Relaxed structures: P-62m Pd2Si(10-10) on Fm-3m Ca(111)

6 cells of Pd2Si(10-10) on 10 of Ca(111), with [0001] along [1-21]; the film is strained by +1.2% and −2.6% in the plane and +1.1% along its normal. The learned potential PET-MAD placed the film on the substrate, for up to three pairs of terminations. DFT then relaxed up to 6 Å on each side of the interface, with the rest of the substrate held and the rest of the film rigid, and the same atoms of each slab alone.

The interface (40 Ca, 108 Pd and 54 Si atoms), relaxed in r2SCAN+rVV10:
202
Lattice="0 6.8034 0 -19.6399 0 0 0 0 40.32" pbc="T T F"
Ca -15.713 0.012 6.522
Ca -11.785 0.012 6.522
Ca -7.857 0.012 6.522
Ca -3.929 0.012 6.522
Ca -0.001 0.012 6.522
Ca -17.677 3.413 6.522
Ca -13.749 3.413 6.522
Ca -9.821 3.413 6.522
Ca -5.893 3.413 6.522
Ca -1.965 3.413 6.522
Ca -17.674 1.136 9.664
Ca -13.746 1.136 9.664
Ca -9.818 1.136 9.664
Ca -5.89 1.136 9.664
Ca -1.962 1.136 9.664
Ca -15.71 4.538 9.664
Ca -11.782 4.538 9.664
Ca -7.854 4.538 9.664
Ca -3.926 4.538 9.664
Ca 0.002 4.538 9.664
Ca -19.617 2.2 12.841
Ca -3.975 2.222 12.85
Ca -15.71 2.252 12.84
Ca -9.848 5.646 12.835
Ca -5.882 5.605 12.845
Ca -1.952 5.667 12.843
Ca -11.782 2.205 12.853
Ca -7.841 2.265 12.861
Ca -17.71 5.608 12.858
Ca -13.716 5.63 12.856
Ca -1.911 3.347 15.893
Ca -15.699 6.73 15.93
Ca -7.795 6.739 15.967
Ca -13.659 3.271 16.13
Ca -9.913 3.466 16.061
Ca -4.055 6.773 16.144
Ca -17.784 3.321 16.241
Ca -5.934 3.265 16.444
Ca -19.58 6.676 16.358
Ca -11.888 6.717 16.385
Pd -9.53 6.725 18.344
Si -14.256 1.482 18.441
Si -1.381 1.569 18.384
Pd -15.982 3.137 18.382
Pd -3.06 3.359 18.401
Si -7.887 4.935 18.36
Si -14.363 4.978 18.387
Si -7.641 1.482 18.515
Si -1.096 4.837 18.484
Pd -5.323 5.075 18.501
Pd -2.864 6.444 18.506
Pd -18.387 1.533 18.553
Pd -9.444 3.062 18.6
Pd -11.749 4.823 18.596
Pd -16.088 6.71 18.55
Pd -5.189 1.424 18.745
Pd -11.825 1.625 18.675
Pd -18.294 4.901 18.766
Pd -6.962 3.309 19.945
Pd -0.432 3.112 19.993
Pd -13.569 3.29 19.97
Pd -7.005 6.52 20.006
Pd -13.501 6.567 19.963
Pd -0.463 6.696 19.96
Si -17.605 3.119 20.306
Si -4.585 3.324 20.304
Si -11.095 6.655 20.273
Si -11.141 3.232 20.386
Si -4.531 6.5 20.356
Si -17.71 6.692 20.362
Pd -2.729 1.544 20.584
Pd -15.75 4.902 20.64
Pd -9.252 4.954 20.613
Pd -15.574 1.529 20.771
Pd -8.971 1.46 20.808
Pd -2.448 4.86 20.79
Pd -18.953 1.502 21.91
Pd -12.446 1.529 21.859
Pd -5.913 1.51 21.853
Pd -19.021 4.918 21.858
Pd -12.424 4.905 21.9
Pd -5.854 4.914 21.913
Si -1.34 3.134 22.242
Si -7.86 3.239 22.213
Si -14.431 3.273 22.23
Si -14.421 6.561 22.222
Si -1.324 6.656 22.22
Si -7.891 6.554 22.253
Pd -16.834 3.229 22.595
Pd -10.26 3.207 22.597
Pd -3.743 3.189 22.597
Pd -16.822 6.595 22.595
Pd -10.301 6.616 22.592
Pd -3.716 6.628 22.595
Si -17.696 1.512 24.098
Pd -15.119 1.503 24.097
Si -11.149 1.512 24.098
Pd -8.573 1.503 24.097
Si -4.602 1.512 24.098
Pd -2.026 1.503 24.097
Pd -19.437 3.209 24.098
Pd -12.891 3.209 24.098
Pd -6.344 3.209 24.098
Si -17.696 4.914 24.098
Pd -15.119 4.905 24.097
Si -11.149 4.914 24.098
Pd -8.573 4.905 24.097
Si -4.602 4.914 24.098
Pd -2.026 4.905 24.097
Pd -19.437 6.611 24.098
Pd -12.891 6.611 24.098
Pd -6.344 6.611 24.098
Pd -16.825 3.214 25.605
Pd -10.278 3.214 25.605
Pd -3.731 3.214 25.605
Pd -16.825 6.616 25.605
Pd -10.278 6.616 25.605
Pd -3.731 6.616 25.605
Si -14.425 3.214 25.985
Si -7.879 3.214 25.985
Si -1.332 3.214 25.985
Si -14.425 6.616 25.985
Si -7.879 6.616 25.985
Si -1.332 6.616 25.985
Pd -18.985 1.515 26.32
Pd -12.438 1.515 26.32
Pd -5.892 1.515 26.32
Pd -18.985 4.917 26.32
Pd -12.438 4.917 26.32
Pd -5.892 4.917 26.32
Pd -15.713 1.515 27.538
Pd -9.166 1.515 27.538
Pd -2.62 1.515 27.538
Pd -15.713 4.917 27.538
Pd -9.166 4.917 27.538
Pd -2.62 4.917 27.538
Si -17.698 3.213 27.873
Si -11.151 3.213 27.873
Si -4.605 3.213 27.873
Si -17.698 6.615 27.873
Si -11.151 6.615 27.873
Si -4.605 6.615 27.873
Pd -13.552 3.215 28.25
Pd -7.005 3.215 28.25
Pd -0.459 3.215 28.25
Pd -13.552 6.616 28.25
Pd -7.005 6.616 28.25
Pd -0.459 6.616 28.25
Pd -18.371 1.514 29.714
Si -14.44 1.515 29.717
Pd -11.824 1.514 29.714
Si -7.893 1.515 29.717
Pd -5.278 1.514 29.714
Si -1.347 1.515 29.717
Pd -18.371 4.915 29.714
Si -14.44 4.917 29.717
Pd -11.824 4.915 29.714
Si -7.893 4.917 29.717
Pd -5.278 4.915 29.714
Si -1.347 4.917 29.717
Pd -16.179 3.216 29.776
Pd -9.632 3.216 29.776
Pd -3.086 3.216 29.776
Pd -16.179 6.618 29.776
Pd -9.632 6.618 29.776
Pd -3.086 6.618 29.776
Pd -13.518 3.215 31.172
Pd -6.971 3.215 31.172
Pd -0.425 3.215 31.172
Pd -13.518 6.617 31.172
Pd -6.971 6.617 31.172
Pd -0.425 6.617 31.172
Si -17.698 3.223 31.686
Si -11.151 3.223 31.686
Si -4.604 3.223 31.686
Si -17.698 6.625 31.686
Si -11.151 6.625 31.686
Si -4.604 6.625 31.686
Pd -15.635 1.515 31.965
Pd -9.088 1.515 31.965
Pd -2.541 1.515 31.965
Pd -15.635 4.917 31.965
Pd -9.088 4.917 31.965
Pd -2.541 4.917 31.965
Pd -19.136 1.51 33.181
Pd -12.589 1.51 33.181
Pd -6.042 1.51 33.181
Pd -19.136 4.912 33.181
Pd -12.589 4.912 33.181
Pd -6.042 4.912 33.181
Si -14.45 3.219 33.407
Si -7.904 3.219 33.407
Si -1.357 3.219 33.407
Si -14.45 6.621 33.407
Si -7.904 6.621 33.407
Si -1.357 6.621 33.407
Pd -16.829 3.215 33.821
Pd -10.282 3.215 33.821
Pd -3.736 3.215 33.821
Pd -16.829 6.616 33.821
Pd -10.282 6.616 33.821
Pd -3.736 6.616 33.821

The strained slab of P-62m Pd2Si(10-10) alone (108 Pd and 54 Si atoms), relaxed in r2SCAN+rVV10:
162
Lattice="0 6.8034 0 -19.6399 0 0 0 0 28.8" pbc="T T F"
Pd -15.955 3.164 6.689
Pd -2.86 3.158 6.687
Pd -9.411 3.262 6.694
Pd -9.411 6.532 6.694
Pd -15.955 6.631 6.689
Pd -2.861 6.636 6.687
Si -14.238 1.495 6.788
Si -7.787 1.496 6.756
Si -1.153 1.495 6.79
Si -14.308 4.897 6.762
Si -7.67 4.897 6.8
Si -1.205 4.897 6.762
Pd -18.296 1.496 7.04
Pd -5.206 1.495 6.982
Pd -18.276 4.897 7.032
Pd -11.766 4.897 6.991
Pd -11.722 1.495 7.084
Pd -5.176 4.897 7.092
Pd -13.522 3.218 8.257
Pd -6.972 3.152 8.252
Pd -0.426 3.222 8.255
Pd -13.522 6.576 8.257
Pd -6.972 6.642 8.252
Pd -0.426 6.572 8.255
Si -4.494 3.145 8.566
Si -17.59 3.194 8.57
Si -11.044 3.244 8.569
Si -11.043 6.549 8.569
Si -17.59 6.6 8.57
Si -4.494 6.648 8.567
Pd -9.162 1.495 8.909
Pd -15.676 4.897 8.934
Pd -2.594 4.897 8.92
Pd -15.625 1.495 8.967
Pd -2.514 1.495 8.982
Pd -9.03 4.897 9.003
Pd -18.975 1.495 10.158
Pd -12.441 1.495 10.165
Pd -5.847 1.495 10.171
Pd -18.956 4.897 10.171
Pd -12.398 4.897 10.165
Pd -5.909 4.897 10.161
Si -14.414 3.2 10.505
Si -7.865 3.166 10.504
Si -1.32 3.221 10.504
Si -14.414 6.592 10.505
Si -7.865 6.627 10.504
Si -1.32 6.571 10.504
Pd -16.816 3.192 10.859
Pd -10.269 3.188 10.858
Pd -3.724 3.208 10.857
Pd -16.816 6.602 10.859
Pd -10.269 6.606 10.858
Pd -3.724 6.585 10.857
Si -17.691 1.498 12.366
Pd -15.114 1.489 12.365
Si -11.144 1.498 12.366
Pd -8.568 1.489 12.365
Si -4.598 1.498 12.366
Pd -2.021 1.489 12.365
Pd -19.433 3.195 12.367
Pd -12.886 3.195 12.367
Pd -6.339 3.195 12.367
Si -17.691 4.9 12.366
Pd -15.114 4.891 12.365
Si -11.144 4.9 12.366
Pd -8.568 4.891 12.365
Si -4.598 4.9 12.366
Pd -2.021 4.891 12.365
Pd -19.433 6.597 12.367
Pd -12.886 6.597 12.367
Pd -6.339 6.597 12.367
Pd -16.82 3.2 13.874
Pd -10.273 3.2 13.874
Pd -3.726 3.2 13.874
Pd -16.82 6.602 13.874
Pd -10.273 6.602 13.874
Pd -3.726 6.602 13.874
Si -14.42 3.2 14.254
Si -7.874 3.2 14.254
Si -1.327 3.2 14.254
Si -14.42 6.602 14.254
Si -7.874 6.602 14.254
Si -1.327 6.602 14.254
Pd -18.98 1.501 14.588
Pd -12.433 1.501 14.588
Pd -5.887 1.501 14.588
Pd -18.98 4.902 14.588
Pd -12.433 4.902 14.588
Pd -5.887 4.902 14.588
Pd -15.708 1.501 15.807
Pd -9.162 1.501 15.807
Pd -2.615 1.501 15.807
Pd -15.708 4.903 15.807
Pd -9.162 4.903 15.807
Pd -2.615 4.903 15.807
Si -17.693 3.199 16.142
Si -11.146 3.199 16.142
Si -4.6 3.199 16.142
Si -17.693 6.601 16.142
Si -11.146 6.601 16.142
Si -4.6 6.601 16.142
Pd -13.547 3.201 16.518
Pd -7 3.201 16.518
Pd -0.454 3.201 16.518
Pd -13.547 6.602 16.518
Pd -7 6.602 16.518
Pd -0.454 6.602 16.518
Pd -18.366 1.5 17.982
Si -14.435 1.501 17.985
Pd -11.819 1.5 17.982
Si -7.888 1.501 17.985
Pd -5.273 1.5 17.982
Si -1.342 1.501 17.985
Pd -16.174 3.202 18.045
Pd -9.627 3.202 18.045
Pd -3.081 3.202 18.045
Pd -18.366 4.902 17.982
Si -14.435 4.903 17.985
Pd -11.819 4.902 17.982
Si -7.888 4.903 17.985
Pd -5.273 4.902 17.982
Si -1.342 4.903 17.985
Pd -16.174 6.604 18.045
Pd -9.627 6.604 18.045
Pd -3.081 6.604 18.045
Pd -13.513 3.201 19.44
Pd -6.967 3.201 19.44
Pd -0.42 3.201 19.44
Pd -13.513 6.603 19.44
Pd -6.967 6.603 19.44
Pd -0.42 6.603 19.44
Si -17.693 3.209 19.954
Si -11.146 3.209 19.954
Si -4.599 3.209 19.954
Si -17.693 6.611 19.954
Si -11.146 6.611 19.954
Si -4.599 6.611 19.954
Pd -15.63 1.501 20.233
Pd -9.083 1.501 20.233
Pd -2.537 1.501 20.233
Pd -15.63 4.903 20.233
Pd -9.083 4.903 20.233
Pd -2.537 4.903 20.233
Pd -19.131 1.496 21.45
Pd -12.584 1.496 21.45
Pd -6.037 1.496 21.45
Pd -19.131 4.898 21.45
Pd -12.584 4.898 21.45
Pd -6.037 4.898 21.45
Si -14.446 3.205 21.675
Si -7.899 3.205 21.675
Si -1.352 3.205 21.675
Si -14.446 6.607 21.675
Si -7.899 6.607 21.675
Si -1.352 6.607 21.675
Pd -16.824 3.201 22.09
Pd -10.277 3.201 22.09
Pd -3.731 3.201 22.09
Pd -16.824 6.602 22.09
Pd -10.277 6.602 22.09
Pd -3.731 6.602 22.09
